Relaxed crystal structures

SrGa2 (Imma), relaxed in PBEsol:
{"group": "Imma", "cell": {"a": 4.665, "b": 7.655, "c": 7.635}, "sites": [["Sr", "4e", 0, 0.25, 0.0489], ["Ga", "8h", 0, 0.0684, 0.6603]]}

LuGa2 (Imma), relaxed in PBEsol:
{"group": "Imma", "cell": {"a": 4.125, "b": 6.734, "c": 8.014}, "sites": [["Lu", "4e", 0, 0.25, 0.062], ["Ga", "8h", 0, 0.0505, 0.659]]}

LaZn2 (Imma), relaxed in r2SCAN:
{"group": "Imma", "cell": {"a": 4.686, "b": 7.656, "c": 7.359}, "sites": [["La", "4e", 0, 0.25, 0.0488], ["Zn", "8h", 0, 0.0671, 0.6622]]}

YZn2 (Imma), relaxed in PBEsol:
{"group": "Imma", "cell": {"a": 4.406, "b": 7.035, "c": 7.397}, "sites": [["Y", "4e", 0, 0.25, 0.0349], ["Zn", "8h", 0, 0.048, 0.6655]]}

NdZn2 (Imma), relaxed in r2SCAN:
{"group": "Imma", "cell": {"a": 4.58, "b": 7.44, "c": 7.428}, "sites": [["Nd", "4e", 0, 0.25, 0.0407], ["Zn", "8h", 0, 0.0583, 0.6648]]}
